Relaxed structures from a DFT study of amorphous Rh65N35; melt-quenched

They can include metastable forms, forms that only their symmetry keeps from distorting, and reference structures, such as a clean host or a free molecule. Many lattices were held, and may come from another functional. Learned potentials proposed many of the starting structures, and made any amorphous part.

A cell of the glass (49 N and 91 Rh atoms), relaxed in PBEsol with its volume free:
140
Lattice="12.1738 0 0 0 12.1738 0 0 0 12.1738" pbc="T T T"
Rh 3.654 8.241 0.03
N 9.498 2.181 0.055
N 10.849 4.926 0.129
N 9.257 1.022 0.3
Rh 7.548 5.212 0.393
Rh 9.885 6.432 0.921
Rh 4.323 4.638 1.038
N 10.403 10.574 1
Rh 0.367 4.503 1.083
N 5.868 5.855 1.143
Rh 7.59 7.963 1.063
N 2.233 1.83 1.204
Rh 10.99 8.692 1.193
Rh 4.11 11.391 1.25
Rh 9.837 3.711 1.27
Rh 2.131 6.484 1.277
Rh 1.384 0.066 1.394
N 0.663 7.929 1.372
Rh 6.589 0.172 1.593
Rh 9.186 11.99 1.838
N 5.99 1.984 1.866
N 3.287 8.218 1.92
Rh 4.011 1.999 1.968
Rh 5.19 8.915 2.022
N 2.495 10.838 2.127
Rh 6.638 3.799 2.293
N 5.65 10.774 2.315
Rh 11.626 10.896 2.39
N 3.309 5.394 2.568
Rh 1.603 9.217 2.63
Rh 11.978 6.697 2.677
N 10.315 2.551 2.768
Rh 1.504 2.383 2.861
Rh 6.252 6.484 2.915
Rh 7.526 10.003 2.938
Rh 8.719 5.344 3.104
Rh 9.304 7.902 3.112
Rh 11.417 1.127 3.298
Rh 1.629 4.841 3.37
Rh 8.57 2.587 3.516
Rh 2.877 12.115 3.547
Rh 11.237 4.074 3.63
Rh 3.403 7.151 3.591
N 8.788 11.317 3.572
Rh 4.328 4.25 3.741
Rh 5.812 1.886 3.9
Rh 5.37 11.41 4.128
Rh 11.548 8.917 4.164
N 8.056 8.699 4.414
Rh 6.034 8.618 4.607
Rh 0.752 11.231 4.619
Rh 7.743 0.232 4.689
Rh 6.795 4.533 4.689
Rh 10.325 11.189 4.664
Rh 3.312 2.109 4.813
Rh 10.598 6.4 4.838
Rh 3.309 9.784 4.958
N 4.256 8.034 5.133
Rh 1.07 6.753 5.189
Rh 7.998 6.785 5.272
Rh 0.558 2.314 5.404
N 10.98 3.309 5.46
Rh 9.999 1.563 5.564
Rh 9.212 4.267 5.632
Rh 4.88 6.148 5.629
Rh 2.487 4.346 5.731
N 0.366 8.491 5.7
Rh 9.304 9.044 5.846
N 4.414 11.308 5.837
N 0.795 0.503 5.939
Rh 7.384 2.414 5.994
Rh 2.656 0.015 6.239
Rh 5.262 0.912 6.278
Rh 4.953 3.504 6.307
Rh 6.049 10.477 6.524
N 1.2 5.396 6.591
Rh 11.58 4.651 6.74
Rh 1.223 9.791 6.75
Rh 11.355 7.802 7.041
Rh 8.717 11.284 6.966
Rh 11.496 11.86 6.973
Rh 4 8.257 7.053
N 7.796 7.007 7.157
N 9.808 0.657 7.25
N 4.883 5.228 7.342
Rh 6.871 5.344 7.362
N 7.899 2.532 7.782
N 10.898 6.081 7.821
Rh 1.852 6.735 7.821
N 2.323 8.649 7.858
Rh 7.556 8.803 7.955
N 7.214 10.739 8.045
N 3.01 11.668 8.126
Rh 9.032 3.988 8.275
Rh 3.331 4.475 8.257
Rh 9.232 6.791 8.44
Rh 10.128 9.579 8.537
Rh 6.194 2.643 8.642
N 3.854 11.12 8.679
N 12.035 0.294 8.773
Rh 8.701 1.129 8.806
N 1.765 3.649 8.815
Rh 5.048 6.564 8.892
Rh 6.322 12.084 8.997
Rh 5.134 9.676 9.053
N 0.692 3.436 9.167
N 6.199 8.062 9.221
Rh 11.853 6.424 9.411
N 11.897 9.68 9.414
Rh 2.976 8.235 9.664
N 12.02 0.783 9.784
Rh 6.967 5.039 9.927
N 9.934 3.758 9.956
N 1.512 6.888 9.96
N 9.09 11.837 10.043
N 9.451 10.686 10.113
N 5.431 2.34 10.398
N 11.849 9.015 10.402
Rh 4.642 4.064 10.466
Rh 7.57 7.598 10.538
N 2.422 1.684 10.635
N 3.26 0.894 10.658
Rh 11.741 4.123 10.655
Rh 9.409 5.482 10.707
Rh 8.362 2.95 10.792
N 4.239 9.346 10.796
Rh 10.237 7.939 10.868
N 1.522 10.865 10.912
Rh 2.72 5.762 10.98
Rh 5.052 0.557 11.175
Rh 7.742 0.307 11.332
N 1.269 4.573 11.505
Rh 5.361 6.417 11.541
Rh 0.837 7.9 11.545
N 7.261 9.109 11.723
Rh 5.694 10.236 11.671
N 1.223 11.469 11.816
Rh 8.977 9.939 12.007
Rh 2.441 3.214 12.092
Rh 6.176 2.663 12.171
